Relaxed crystal structures

Ba3YB9O18 (P63/m), relaxed in r2SCAN:
{"group": "P6_3/m", "cell": {"a": 7.215, "c": 16.859}, "sites": [["Ba", "2a", 0, 0, 0.25], ["Ba", "4f", "1/3", "2/3", 0.1303], ["Y", "2b", 0, 0, 0], ["B", "6h", 0.4951, 0.1165, 0.25], ["B", "12i", 0.1647, 0.4495, 0.5824], ["O", "6h", 0.0814, 0.4143, 0.25], ["O", "6h", 0.458, 0.2905, 0.25], ["O", "12i", 0.0042, 0.2495, 0.5828], ["O", "12i", 0.1234, 0.62, 0.5816]]}

B2O3 (R-3c), relaxed in r2SCAN:
{"group": "R-3c", "cell": {"a": 8.757, "c": 17.868}, "sites": [["B", "36f", 0.5256, 0.1637, 0.2488], ["O", "36f", 0.8075, 0.5025, 0.2491], ["O", "18e", 0.3813, 0, 0.25]]}
